Relaxed structures: P-31m PbSb2O6(10-12) on Fd-3m Si(100)

1 cell of PbSb2O6(10-12) on 4 of Si(100), with [1-210] along [001]; the film is strained by +2.2% and +2.0% in the plane and −2.0% along its normal. The learned potential PET-MAD placed the film on the substrate, for up to three pairs of terminations. DFT then relaxed up to 6 Å on each side of the interface, with the rest of the substrate held and the rest of the film rigid, and the same atoms of each slab alone.

The interface (8 H, 48 O, 8 Pb, 16 Sb and 68 Si atoms), relaxed in r2SCAN+rVV10:
148
Lattice="3.8403 3.8403 0 -7.6806 7.6806 0 0 0 56" pbc="T T F"
H -1.918 5.5 6.997
H 1.923 5.5 6.997
H -5.758 9.34 6.997
H -1.918 9.34 6.997
H -1.926 3.691 8.147
H 1.915 3.691 8.147
H -5.766 7.531 8.147
H -1.926 7.531 8.147
Si -1.92 2.223 8.371
Si 1.92 2.223 8.371
Si -5.761 6.063 8.371
Si -1.92 6.063 8.371
Si -0.001 1.896 9.662
Si -3.842 5.736 9.662
Si -0.001 5.736 9.662
Si -3.842 9.576 9.662
Si 0 3.818 11.018
Si -3.84 7.658 11.018
Si 0 7.658 11.018
Si -3.84 11.498 11.018
Si -1.921 3.842 12.374
Si 1.92 3.842 12.374
Si -5.761 7.683 12.374
Si -1.921 7.683 12.374
Si -1.92 1.92 13.729
Si 1.92 1.92 13.729
Si -5.76 5.76 13.729
Si -1.92 5.76 13.729
Si 0 1.92 15.087
Si -3.84 5.76 15.087
Si 0 5.76 15.087
Si -3.84 9.601 15.087
Si 0 0 16.445
Si -3.84 3.84 16.445
Si 0 3.84 16.445
Si -3.84 7.681 16.445
Si -1.92 3.84 17.802
Si 1.92 3.84 17.802
Si -5.76 7.681 17.802
Si -1.92 7.681 17.802
Si -1.92 1.92 19.16
Si 1.92 1.92 19.16
Si -5.76 5.76 19.16
Si -1.92 5.76 19.16
Si 0 1.92 20.518
Si -3.84 5.76 20.518
Si 0 5.76 20.518
Si -3.84 9.601 20.518
Si 0 0 21.875
Si -3.84 3.84 21.875
Si 0 3.84 21.875
Si -3.84 7.681 21.875
Si -1.92 3.84 23.233
Si 1.92 3.84 23.233
Si -5.76 7.681 23.233
Si -1.92 7.681 23.233
Si -1.92 1.92 24.591
Si 1.92 1.92 24.591
Si -5.76 5.76 24.591
Si -1.92 5.76 24.591
Si -0.003 5.763 25.893
Si -3.85 9.598 25.905
Si 0.011 1.919 26.006
Si -3.837 5.763 25.999
Si 0.025 3.925 27.305
Si 0.022 7.611 27.306
Si -3.887 7.749 27.325
Si -3.808 11.44 27.321
Si -1.935 7.7 28.632
Si -1.891 3.838 28.687
Si 1.953 3.84 28.657
Si -5.776 7.668 28.779
Si -2.681 5.795 29.789
Si -1.072 1.929 29.888
Si 1.305 1.935 29.96
Si -5.074 5.694 29.99
Sb 0.171 5.395 31.292
O -2.184 5.944 31.38
O -1.653 1.86 31.47
O -5.31 5.396 31.68
Pb 2.534 3.059 32.246
O -3.871 7.936 32.433
O 0.256 4.034 32.638
O -0.114 6.888 32.625
Sb -1.973 7.444 32.72
O -6.512 7.354 33.384
Sb -4.731 6.532 33.547
O -2.815 6.111 33.943
Pb -1.542 3.501 34.065
O -1.567 8.656 34.218
O 1.697 2.305 34.291
O -0.898 1.092 34.808
Sb -6.654 8.284 35.126
O -4.856 7.437 35.325
O 0.2 4.328 35.662
Sb 2.007 3.487 35.869
O -3.751 10.688 36.166
O -3.088 3.255 36.515
Pb -2.786 8.278 36.604
O 1.353 1.774 36.693
O -1.844 5.87 37.065
Sb 0.09 5.391 37.362
O 1.891 4.508 37.561
O -4.575 5.313 37.914
Sb -2.773 4.427 38.114
O -0.839 3.949 38.41
O -4.038 8.046 38.781
Pb 0.104 1.548 38.87
O 0.403 6.564 38.959
O -6.634 6.82 39.331
Sb -4.7 6.341 39.628
O -2.9 5.458 39.827
O 2.156 2.423 40.18
Sb -3.723 9.218 40.38
O -1.789 8.74 40.676
O -1.148 1.315 41.047
Pb -0.846 6.338 41.136
O -4.388 7.514 41.225
O 0.096 3.929 41.597
Sb 2.03 3.451 41.894
O -3.85 10.248 42.093
O -2.635 3.373 42.446
Sb -0.833 2.487 42.646
O 1.101 2.009 42.942
O -2.098 6.106 43.313
Pb -5.637 7.288 43.402
O 2.343 4.624 43.491
O -4.691 4.853 43.869
Sb -2.763 4.378 44.147
O -0.978 3.518 44.363
O -3.54 8.107 44.833
Sb -1.76 7.246 44.932
O 0.162 6.788 45.245
Pb 1.192 4.253 45.695
O -6.795 6.935 45.653
O -2.489 5.528 45.789
O -5.586 9.563 46.242
Sb -3.66 9.122 46.572
O -0.609 1.372 46.745
O -1.802 8.211 46.708
Sb -6.524 8.102 47.282
O -4.574 7.632 47.57
O 0.143 4.284 47.752
Pb -3.638 5.113 47.798
O -3.32 10.275 48.13
Sb -0.67 2.678 48.208
O -2.416 3.123 48.67
O 0.752 1.535 48.917

The strained slab of P-31m PbSb2O6(10-12) alone (48 O, 8 Pb and 16 Sb atoms), relaxed in r2SCAN+rVV10:
72
Lattice="3.8403 3.8403 0 -7.6806 7.6806 0 0 0 32" pbc="T T F"
O -1.473 6.351 7.121
O 1.683 4.755 7.403
Sb -0.066 5.204 7.835
O -5.1 5.279 7.911
Pb -4.785 10.467 8.22
O -0.892 3.607 8.278
O -3.84 7.916 8.46
Sb -1.897 7.456 8.758
O -0.136 6.502 9.303
O -6.603 7.355 9.308
Sb -4.757 6.436 9.46
O -2.836 5.989 9.788
O 1.738 2.351 10.223
Pb -1.93 3.626 10.329
O -1.629 8.624 10.381
O -0.901 1.079 10.758
Sb -6.66 8.311 11.078
O -4.878 7.456 11.193
O 0.237 4.36 11.649
Sb 2.021 3.499 11.858
O -3.732 10.701 12.136
O -3.087 3.255 12.511
Pb -2.785 8.278 12.6
O 1.354 1.774 12.689
O -1.843 5.869 13.061
Sb 0.091 5.391 13.358
O 1.892 4.508 13.557
O -4.574 5.313 13.91
Sb -2.772 4.427 14.11
O -0.838 3.949 14.406
O -4.037 8.046 14.777
Pb 0.105 1.548 14.866
O 0.404 6.564 14.955
O -6.633 6.819 15.328
Sb -4.699 6.341 15.624
O -2.898 5.458 15.823
O 2.157 2.423 16.176
Sb -3.722 9.217 16.376
O -1.788 8.74 16.672
O -1.147 1.315 17.044
Pb -0.845 6.338 17.132
O -4.386 7.514 17.221
O 0.097 3.929 17.593
Sb 2.031 3.451 17.89
O -3.849 10.248 18.089
O -2.633 3.373 18.442
Sb -0.831 2.487 18.642
O 1.102 2.009 18.938
O -2.097 6.106 19.309
Pb -5.635 7.288 19.398
O 2.344 4.624 19.487
O -4.69 4.853 19.865
Sb -2.762 4.377 20.144
O -0.977 3.518 20.359
O -3.539 8.107 20.829
Sb -1.758 7.246 20.928
O 0.164 6.788 21.241
O -6.794 6.935 21.649
Pb 1.193 4.253 21.691
O -2.488 5.528 21.785
O -5.585 9.563 22.238
Sb -3.658 9.121 22.568
O -0.608 1.372 22.741
O -1.801 8.211 22.704
Sb -6.522 8.102 23.278
O -4.572 7.632 23.566
O 0.144 4.284 23.748
Pb -3.637 5.113 23.794
O -3.319 10.275 24.126
Sb -0.669 2.678 24.204
O -2.415 3.123 24.666
O 0.753 1.535 24.913
